Relaxed structures from a DFT study of Al at the (11-23)[1-100] symmetric tilt grain boundary in hcp Ru

They can include metastable forms and reference structures, such as a clean host or a free molecule. Learned potentials proposed many of the starting structures, and made any amorphous part.

A periodic cell (1 Al and 155 Ru atoms), relaxed in r2SCAN with the first 21 atoms held:
156
Lattice="7.0255 -5.8839 0 7.0255 5.8839 0 0 0 26.038" pbc="T T T"
Ru 4.684 -3.165 0
Ru 9.367 -3.165 0
Ru 7.025 2.719 0
Ru 1.209 0.243 0.578
Ru 5.892 0.243 0.578
Ru 10.576 0.243 0.578
Ru 6.915 -2.147 1.208
Ru 4.573 3.737 1.208
Ru 9.257 3.737 1.208
Ru 6.079 -4.632 1.687
Ru 3.737 1.252 1.687
Ru 8.42 1.252 1.687
Ru 7.972 -4.632 24.351
Ru 5.631 1.252 24.351
Ru 10.314 1.252 24.351
Ru 7.135 -2.147 24.83
Ru 4.794 3.737 24.83
Ru 9.478 3.737 24.83
Ru 3.475 0.243 25.46
Ru 8.159 0.243 25.46
Ru 12.842 0.243 25.46
Ru 4.518 -1.294 2.034
Ru 9.2 -1.292 2.032
Ru 6.859 4.59 2.033
Ru 8.401 -3.76 2.554
Ru 6.058 2.123 2.559
Ru 10.742 2.127 2.558
Ru 2.167 -0.334 3.079
Ru 6.852 -0.331 3.082
Ru 11.534 -0.332 3.079
Ru 6.059 -2.787 3.592
Ru 3.72 3.089 3.6
Ru 8.405 3.098 3.592
Ru 6.859 -5.279 4.077
Ru 4.519 0.603 4.081
Ru 9.202 0.596 4.084
Ru 3.724 -1.88 4.541
Ru 8.41 -1.878 4.544
Ru 6.068 4.005 4.539
Ru 2.165 1.54 5.025
Ru 6.846 1.537 5.031
Ru 11.526 1.538 5.029
Ru 1.385 -0.93 5.528
Ru 6.072 -0.939 5.534
Ru 10.751 -0.934 5.534
Ru 6.849 -3.408 6.01
Ru 4.514 2.473 6.012
Ru 9.193 2.481 6.026
Ru 3.72 -0.008 6.511
Ru 8.408 -0.009 6.509
Ru 13.088 -0.006 6.506
Ru 4.513 -2.492 7.002
Ru 9.193 -2.502 7.011
Ru 6.855 3.399 7
Ru 1.382 0.939 7.464
Ru 6.066 0.915 7.489
Ru 10.751 0.908 7.495
Ru 2.168 -1.569 7.968
Ru 6.828 -1.548 7.986
Ru 11.541 -1.542 7.989
Ru 6.069 -4.028 8.481
Ru 3.726 1.882 8.46
Ru 8.407 1.856 8.481
Ru 4.517 -0.634 8.937
Ru 9.201 -0.622 8.948
Ru 6.839 5.262 8.947
Ru 8.394 -3.088 9.409
Ru 6.061 2.768 9.425
Ru 10.739 2.772 9.421
Al 2.184 0.287 9.903
Ru 6.857 0.311 9.935
Ru 11.532 0.32 9.939
Ru 6.065 -2.149 10.46
Ru 10.734 -2.142 10.464
Ru 8.396 3.726 10.493
Ru 6.836 -4.639 10.997
Ru 4.543 1.285 11
Ru 9.184 1.261 10.999
Ru 3.727 -1.298 11.345
Ru 8.42 -1.287 11.344
Ru 6.06 4.611 11.334
Ru 9.283 -3.818 11.804
Ru 4.588 -3.746 11.819
Ru 6.896 2.117 11.811
Ru 1.23 -0.295 12.415
Ru 5.89 -0.285 12.424
Ru 10.579 -0.257 12.43
Ru 7.031 -2.749 13.03
Ru 4.699 3.161 13.042
Ru 9.358 3.156 13.014
Ru 3.471 -0.236 13.605
Ru 8.152 -0.247 13.598
Ru 12.838 -0.237 13.597
Ru 4.786 -3.731 14.233
Ru 9.473 -3.717 14.221
Ru 7.122 2.15 14.223
Ru 5.631 -1.248 14.701
Ru 10.315 -1.243 14.704
Ru 7.968 4.638 14.702
Ru 9.53 1.298 15.05
Ru 7.184 -4.58 15.065
Ru 4.846 1.303 15.058
Ru 3.306 -2.117 15.581
Ru 7.99 -2.12 15.578
Ru 5.652 3.763 15.585
Ru 2.512 0.344 16.097
Ru 7.199 0.338 16.099
Ru 11.883 0.338 16.104
Ru 5.643 -3.089 16.618
Ru 10.327 -3.089 16.617
Ru 7.989 2.797 16.609
Ru 4.846 -0.602 17.097
Ru 9.529 -0.602 17.099
Ru 7.191 5.282 17.1
Ru 7.983 -4.004 17.563
Ru 5.64 1.879 17.561
Ru 10.322 1.878 17.56
Ru 2.519 -1.536 18.053
Ru 7.202 -1.537 18.054
Ru 11.886 -1.538 18.056
Ru 3.294 0.933 18.548
Ru 7.977 0.93 18.55
Ru 12.661 0.931 18.55
Ru 4.852 -2.475 19.04
Ru 9.536 -2.474 19.04
Ru 7.195 3.408 19.038
Ru 0.959 0.004 19.529
Ru 5.643 0.004 19.529
Ru 10.327 0.006 19.53
Ru 7.194 -3.401 20.02
Ru 4.853 2.482 20.019
Ru 9.536 2.483 20.018
Ru 3.295 -0.924 20.509
Ru 7.978 -0.923 20.509
Ru 12.663 -0.923 20.509
Ru 2.521 1.546 21.005
Ru 7.204 1.547 21.006
Ru 11.889 1.547 21.005
Ru 5.642 -1.87 21.499
Ru 10.325 -1.87 21.499
Ru 7.983 4.014 21.498
Ru 7.191 -5.272 21.959
Ru 4.849 0.611 21.959
Ru 9.532 0.611 21.959
Ru 7.99 -2.783 22.443
Ru 5.647 3.101 22.443
Ru 10.332 3.1 22.443
Ru 2.518 -0.331 22.957
Ru 7.202 -0.33 22.957
Ru 11.885 -0.33 22.958
Ru 5.651 -3.755 23.479
Ru 3.309 2.128 23.479
Ru 7.993 2.128 23.479
Ru 4.851 -1.291 24.008
Ru 9.535 -1.291 24.008
Ru 7.193 4.592 24.008

A slab (1 Al and 156 Ru atoms, net moment 2.6 μB), relaxed in r2SCAN with the first 21 atoms held:
157
Lattice="7.0255 -5.8839 0 7.0255 5.8839 0 0 0 37.92" pbc="T T F"
Ru 7.97 -4.627 17.519
Ru 5.629 1.257 17.519
Ru 10.313 1.257 17.519
Ru 7.13 -2.144 17.993
Ru 4.789 3.74 17.993
Ru 9.473 3.74 17.993
Ru 3.472 0.247 18.628
Ru 8.156 0.247 18.628
Ru 12.84 0.247 18.628
Ru 4.683 -3.158 19.201
Ru 9.366 -3.158 19.201
Ru 7.024 2.726 19.201
Ru 1.205 0.25 19.782
Ru 5.889 0.25 19.782
Ru 10.573 0.25 19.782
Ru 6.915 -2.14 20.409
Ru 4.573 3.744 20.409
Ru 9.257 3.744 20.409
Ru 6.074 -4.626 20.891
Ru 3.732 1.258 20.891
Ru 8.415 1.258 20.891
Al 1.023 0.628 5.995
Ru 7.176 -2.789 6.455
Ru 4.865 3.143 6.482
Ru 9.528 3.07 6.479
Ru 3.273 -0.321 6.918
Ru 7.955 -0.315 6.929
Ru 12.67 -0.287 6.9
Ru 9.577 -3.655 7.339
Ru 4.868 -3.665 7.366
Ru 7.204 2.183 7.364
Ru 5.61 -1.21 7.786
Ru 10.289 -1.198 7.78
Ru 7.949 4.651 7.758
Ru 4.864 1.259 8.236
Ru 9.561 1.26 8.261
Ru 7.189 -4.595 8.35
Ru 3.298 -2.162 8.771
Ru 7.986 -2.165 8.767
Ru 5.647 3.734 8.78
Ru 2.505 0.325 9.242
Ru 7.185 0.32 9.248
Ru 11.871 0.336 9.244
Ru 5.619 -3.059 9.76
Ru 10.327 -3.071 9.758
Ru 7.974 2.801 9.751
Ru 4.861 -0.598 10.239
Ru 9.541 -0.615 10.239
Ru 7.213 5.279 10.238
Ru 5.629 1.873 10.741
Ru 10.314 1.865 10.746
Ru 7.986 -4.014 10.765
Ru 2.509 -1.548 11.221
Ru 7.196 -1.543 11.229
Ru 11.882 -1.541 11.223
Ru 3.293 0.928 11.695
Ru 7.981 0.926 11.698
Ru 12.665 0.928 11.7
Ru 4.853 -2.473 12.205
Ru 9.54 -2.469 12.204
Ru 7.195 3.401 12.2
Ru 0.956 0.01 12.699
Ru 5.638 0.011 12.693
Ru 10.325 0.014 12.699
Ru 7.191 -3.399 13.193
Ru 4.85 2.484 13.187
Ru 9.533 2.483 13.186
Ru 3.293 -0.926 13.669
Ru 7.978 -0.926 13.674
Ru 12.662 -0.926 13.67
Ru 2.52 1.545 14.163
Ru 7.203 1.545 14.162
Ru 11.889 1.546 14.163
Ru 5.639 -1.872 14.661
Ru 10.323 -1.875 14.658
Ru 7.979 4.01 14.658
Ru 7.189 -5.273 15.126
Ru 4.846 0.611 15.126
Ru 9.531 0.612 15.128
Ru 7.988 -2.779 15.609
Ru 5.646 3.104 15.607
Ru 10.33 3.105 15.607
Ru 2.512 -0.327 16.121
Ru 7.196 -0.327 16.122
Ru 11.88 -0.326 16.123
Ru 5.647 -3.752 16.643
Ru 3.306 2.131 16.642
Ru 7.99 2.13 16.642
Ru 4.848 -1.286 17.171
Ru 9.531 -1.285 17.17
Ru 7.19 4.598 17.171
Ru 4.514 -1.284 21.236
Ru 9.197 -1.284 21.236
Ru 6.855 4.6 21.236
Ru 8.397 -3.751 21.764
Ru 6.054 2.133 21.764
Ru 10.738 2.133 21.764
Ru 2.165 -0.325 22.285
Ru 6.849 -0.325 22.285
Ru 11.533 -0.325 22.285
Ru 6.061 -2.779 22.797
Ru 3.719 3.105 22.797
Ru 8.402 3.105 22.797
Ru 6.857 -5.274 23.284
Ru 4.515 0.61 23.284
Ru 9.198 0.61 23.284
Ru 3.724 -1.869 23.748
Ru 8.408 -1.869 23.748
Ru 6.066 4.015 23.748
Ru 2.16 1.55 24.238
Ru 6.844 1.55 24.238
Ru 11.527 1.55 24.238
Ru 1.385 -0.917 24.731
Ru 6.068 -0.917 24.731
Ru 10.752 -0.917 24.731
Ru 6.853 -3.392 25.218
Ru 4.511 2.492 25.218
Ru 9.195 2.492 25.218
Ru 3.724 0.007 25.717
Ru 8.407 0.007 25.717
Ru 13.091 0.007 25.717
Ru 4.51 -2.477 26.213
Ru 9.194 -2.477 26.213
Ru 6.852 3.407 26.213
Ru 1.381 0.932 26.687
Ru 6.065 0.932 26.687
Ru 10.748 0.932 26.687
Ru 2.16 -1.534 27.176
Ru 6.843 -1.534 27.176
Ru 11.527 -1.534 27.176
Ru 6.079 -4.006 27.674
Ru 3.737 1.878 27.674
Ru 8.421 1.878 27.674
Ru 4.506 -0.597 28.173
Ru 9.189 -0.597 28.173
Ru 6.848 5.287 28.173
Ru 3.713 -3.075 28.661
Ru 8.397 -3.075 28.661
Ru 6.055 2.809 28.661
Ru 2.178 0.325 29.123
Ru 6.861 0.325 29.123
Ru 11.545 0.325 29.123
Ru 6.091 -2.137 29.664
Ru 10.775 -2.137 29.664
Ru 8.433 3.747 29.664
Ru 6.817 -4.616 30.136
Ru 4.475 1.268 30.136
Ru 9.158 1.268 30.136
Ru 3.74 -1.195 30.556
Ru 8.424 -1.195 30.556
Ru 6.082 4.689 30.556
Ru 4.489 -3.706 30.973
Ru 9.173 -3.706 30.973
Ru 6.831 2.178 30.973
Ru 1.385 -0.274 31.426
Ru 6.069 -0.274 31.426
Ru 10.752 -0.274 31.426

A slab (1 Al and 155 Ru atoms, net moment 0.5 μB), relaxed in r2SCAN with the first 21 atoms held:
156
Lattice="7.0255 -5.8839 0 7.0255 5.8839 0 0 0 37.92" pbc="T T F"
Ru 7.97 -4.627 17.519
Ru 5.629 1.257 17.519
Ru 10.313 1.257 17.519
Ru 7.13 -2.144 17.993
Ru 4.789 3.74 17.993
Ru 9.473 3.74 17.993
Ru 3.472 0.247 18.628
Ru 8.156 0.247 18.628
Ru 12.84 0.247 18.628
Ru 4.683 -3.158 19.201
Ru 9.366 -3.158 19.201
Ru 7.024 2.726 19.201
Ru 1.205 0.25 19.782
Ru 5.889 0.25 19.782
Ru 10.573 0.25 19.782
Ru 6.915 -2.14 20.409
Ru 4.573 3.744 20.409
Ru 9.257 3.744 20.409
Ru 6.074 -4.626 20.891
Ru 3.732 1.258 20.891
Ru 8.415 1.258 20.891
Al 7.119 -2.795 6.494
Ru 4.859 3.121 6.481
Ru 9.526 3.131 6.49
Ru 3.264 -0.308 6.929
Ru 8.007 -0.32 6.914
Ru 12.637 -0.321 6.958
Ru 4.841 -3.731 7.35
Ru 9.571 -3.669 7.37
Ru 7.208 2.184 7.361
Ru 5.59 -1.177 7.82
Ru 10.301 -1.208 7.81
Ru 7.941 4.653 7.769
Ru 7.229 -4.643 8.243
Ru 4.852 1.283 8.257
Ru 9.565 1.267 8.261
Ru 3.314 -2.156 8.788
Ru 7.985 -2.117 8.83
Ru 5.646 3.713 8.786
Ru 2.499 0.326 9.24
Ru 7.193 0.32 9.232
Ru 11.869 0.33 9.266
Ru 5.642 -3.074 9.719
Ru 10.319 -3.072 9.743
Ru 7.976 2.807 9.744
Ru 7.207 5.283 10.236
Ru 4.861 -0.602 10.257
Ru 9.551 -0.598 10.261
Ru 7.967 -4.012 10.727
Ru 5.636 1.867 10.743
Ru 10.311 1.866 10.74
Ru 2.513 -1.543 11.227
Ru 7.187 -1.541 11.24
Ru 11.879 -1.546 11.236
Ru 3.293 0.929 11.703
Ru 7.978 0.932 11.7
Ru 12.669 0.922 11.703
Ru 4.858 -2.479 12.189
Ru 9.536 -2.477 12.199
Ru 7.196 3.404 12.191
Ru 0.955 0.012 12.697
Ru 5.639 0.007 12.694
Ru 10.326 0.013 12.706
Ru 7.193 -3.398 13.185
Ru 4.851 2.485 13.191
Ru 9.533 2.483 13.185
Ru 3.295 -0.927 13.67
Ru 7.978 -0.923 13.677
Ru 12.661 -0.921 13.672
Ru 2.521 1.545 14.162
Ru 7.201 1.547 14.167
Ru 11.887 1.547 14.163
Ru 5.639 -1.875 14.657
Ru 10.321 -1.873 14.661
Ru 7.981 4.014 14.66
Ru 7.19 -5.275 15.124
Ru 4.847 0.611 15.126
Ru 9.53 0.612 15.13
Ru 7.987 -2.779 15.606
Ru 5.645 3.103 15.608
Ru 10.329 3.106 15.605
Ru 2.513 -0.326 16.123
Ru 7.196 -0.326 16.123
Ru 11.88 -0.327 16.122
Ru 5.648 -3.752 16.641
Ru 3.305 2.131 16.642
Ru 7.989 2.132 16.643
Ru 4.848 -1.286 17.17
Ru 9.532 -1.286 17.171
Ru 7.19 4.597 17.17
Ru 4.514 -1.284 21.236
Ru 9.197 -1.284 21.236
Ru 6.855 4.6 21.235
Ru 8.397 -3.751 21.764
Ru 6.054 2.133 21.764
Ru 10.738 2.133 21.764
Ru 2.165 -0.325 22.285
Ru 6.849 -0.325 22.285
Ru 11.533 -0.325 22.285
Ru 6.061 -2.779 22.797
Ru 3.718 3.105 22.797
Ru 8.402 3.105 22.797
Ru 6.857 -5.274 23.284
Ru 4.515 0.61 23.284
Ru 9.199 0.61 23.284
Ru 3.724 -1.869 23.748
Ru 8.408 -1.869 23.748
Ru 6.066 4.015 23.748
Ru 2.16 1.55 24.238
Ru 6.844 1.55 24.238
Ru 11.527 1.55 24.238
Ru 1.384 -0.917 24.731
Ru 6.068 -0.917 24.731
Ru 10.752 -0.917 24.731
Ru 6.853 -3.392 25.218
Ru 4.511 2.492 25.218
Ru 9.194 2.492 25.218
Ru 3.724 0.007 25.717
Ru 8.407 0.007 25.717
Ru 13.091 0.007 25.717
Ru 4.51 -2.476 26.213
Ru 9.194 -2.477 26.213
Ru 6.852 3.407 26.213
Ru 1.381 0.932 26.687
Ru 6.065 0.932 26.687
Ru 10.748 0.932 26.687
Ru 2.16 -1.534 27.176
Ru 6.843 -1.534 27.176
Ru 11.527 -1.534 27.176
Ru 6.079 -4.006 27.674
Ru 3.737 1.878 27.674
Ru 8.421 1.878 27.674
Ru 4.506 -0.596 28.173
Ru 9.189 -0.596 28.172
Ru 6.848 5.287 28.173
Ru 3.713 -3.075 28.661
Ru 8.397 -3.075 28.661
Ru 6.055 2.809 28.661
Ru 2.178 0.325 29.123
Ru 6.861 0.325 29.123
Ru 11.545 0.325 29.123
Ru 6.091 -2.137 29.664
Ru 10.775 -2.137 29.664
Ru 8.433 3.747 29.664
Ru 6.817 -4.616 30.136
Ru 4.475 1.268 30.136
Ru 9.158 1.268 30.136
Ru 3.74 -1.195 30.556
Ru 8.424 -1.195 30.556
Ru 6.082 4.689 30.556
Ru 4.489 -3.706 30.973
Ru 9.173 -3.706 30.973
Ru 6.831 2.178 30.973
Ru 1.385 -0.274 31.426
Ru 6.068 -0.274 31.426
Ru 10.752 -0.274 31.426

A slab (1 Al and 155 Ru atoms, net moment 2.5 μB), relaxed in r2SCAN with the first 21 atoms held:
156
Lattice="7.0255 -5.8839 0 7.0255 5.8839 0 0 0 37.92" pbc="T T F"
Ru 7.97 -4.627 17.519
Ru 5.629 1.257 17.519
Ru 10.313 1.257 17.519
Ru 7.13 -2.144 17.993
Ru 4.789 3.74 17.993
Ru 9.473 3.74 17.993
Ru 3.472 0.247 18.628
Ru 8.156 0.247 18.628
Ru 12.84 0.247 18.628
Ru 4.683 -3.158 19.201
Ru 9.366 -3.158 19.201
Ru 7.024 2.726 19.201
Ru 1.205 0.25 19.782
Ru 5.889 0.25 19.782
Ru 10.573 0.25 19.782
Ru 6.915 -2.14 20.409
Ru 4.573 3.744 20.409
Ru 9.257 3.744 20.409
Ru 6.074 -4.626 20.891
Ru 3.732 1.258 20.891
Ru 8.415 1.258 20.891
Ru 7.197 -2.757 6.491
Ru 4.855 3.127 6.491
Ru 9.539 3.127 6.491
Ru 3.278 -0.302 6.943
Ru 7.962 -0.302 6.943
Ru 12.645 -0.302 6.943
Ru 4.871 -3.678 7.36
Ru 9.554 -3.678 7.36
Ru 7.213 2.206 7.36
Ru 5.604 -1.213 7.781
Ru 10.288 -1.213 7.781
Ru 7.946 4.671 7.781
Ru 7.219 -4.616 8.257
Ru 4.878 1.268 8.257
Ru 9.561 1.268 8.257
Ru 3.307 -2.156 8.791
Ru 7.99 -2.156 8.791
Ru 5.649 3.727 8.791
Ru 2.5 0.327 9.254
Ru 7.184 0.327 9.254
Ru 11.867 0.327 9.254
Ru 5.635 -3.075 9.743
Ru 10.319 -3.075 9.743
Ru 7.977 2.809 9.743
Ru 4.867 -0.603 10.242
Ru 9.55 -0.603 10.242
Ru 7.208 5.281 10.242
Ru 7.973 -4.014 10.745
Ru 5.631 1.87 10.745
Ru 10.315 1.87 10.745
Ru 2.511 -1.544 11.229
Ru 7.194 -1.544 11.229
Ru 11.878 -1.544 11.229
Ru 3.299 0.928 11.702
Ru 7.982 0.928 11.702
Ru 12.666 0.928 11.701
Ru 4.856 -2.476 12.199
Ru 9.539 -2.476 12.199
Ru 7.197 3.408 12.199
Ru 0.956 0.013 12.697
Ru 5.64 0.012 12.697
Ru 10.323 0.012 12.697
Ru 7.192 -3.4 13.188
Ru 4.85 2.484 13.188
Ru 9.534 2.484 13.188
Ru 3.294 -0.926 13.672
Ru 7.977 -0.926 13.672
Ru 12.661 -0.926 13.672
Ru 2.52 1.545 14.162
Ru 7.204 1.545 14.162
Ru 11.887 1.546 14.162
Ru 5.639 -1.873 14.659
Ru 10.322 -1.873 14.659
Ru 7.981 4.011 14.659
Ru 7.189 -5.273 15.127
Ru 4.847 0.611 15.128
Ru 9.531 0.611 15.127
Ru 7.988 -2.779 15.607
Ru 5.646 3.105 15.607
Ru 10.33 3.105 15.607
Ru 2.513 -0.326 16.122
Ru 7.196 -0.327 16.122
Ru 11.88 -0.327 16.122
Ru 5.647 -3.753 16.642
Ru 3.305 2.132 16.642
Ru 7.989 2.131 16.642
Ru 4.848 -1.285 17.17
Ru 9.532 -1.286 17.17
Ru 7.19 4.598 17.171
Ru 4.514 -1.285 21.234
Ru 9.198 -1.284 21.236
Ru 6.856 4.601 21.235
Ru 8.397 -3.751 21.763
Ru 6.055 2.134 21.765
Ru 10.738 2.131 21.764
Ru 2.166 -0.329 22.288
Ru 6.849 -0.323 22.283
Ru 11.531 -0.325 22.286
Ru 6.061 -2.777 22.796
Ru 3.718 3.104 22.799
Ru 8.402 3.11 22.796
Ru 6.856 -5.275 23.284
Ru 4.516 0.611 23.284
Ru 9.2 0.613 23.283
Ru 3.725 -1.867 23.746
Ru 8.407 -1.867 23.743
Ru 6.065 4.015 23.749
Ru 2.158 1.552 24.238
Ru 6.845 1.551 24.24
Ru 11.529 1.551 24.235
Ru 1.385 -0.916 24.732
Ru 6.068 -0.917 24.727
Ru 10.752 -0.923 24.736
Ru 6.854 -3.39 25.217
Ru 4.51 2.49 25.223
Ru 9.196 2.487 25.224
Ru 3.72 0.004 25.718
Ru 8.409 0.009 25.72
Ru 13.094 0.006 25.719
Ru 4.51 -2.48 26.204
Ru 9.2 -2.474 26.202
Ru 6.851 3.407 26.212
Ru 1.384 0.935 26.695
Ru 6.068 0.929 26.693
Ru 10.746 0.926 26.688
Ru 2.156 -1.528 27.185
Ru 6.839 -1.53 27.164
Ru 11.529 -1.537 27.175
Ru 6.08 -4.004 27.674
Ru 3.728 1.879 27.68
Ru 8.419 1.878 27.672
Ru 4.508 -0.592 28.172
Ru 9.192 -0.605 28.189
Ru 6.851 5.293 28.188
Ru 8.395 -3.048 28.623
Ru 3.719 -3.082 28.661
Ru 6.055 2.812 28.657
Ru 2.189 0.3 29.121
Ru 6.857 0.327 29.136
Ru 11.556 0.335 29.111
Ru 6.091 -2.129 29.648
Ru 10.764 -2.137 29.652
Ru 8.457 3.741 29.681
Ru 6.782 -4.62 30.148
Ru 4.509 1.236 30.124
Ru 9.162 1.27 30.13
Ru 3.758 -1.215 30.531
Ru 8.437 -1.177 30.57
Ru 6.065 4.682 30.573
Ru 4.487 -3.707 30.974
Al 9.192 -3.718 31.017
Ru 6.847 2.186 30.971
Ru 1.339 -0.293 31.431
Ru 6.081 -0.288 31.44
Ru 10.759 -0.256 31.418
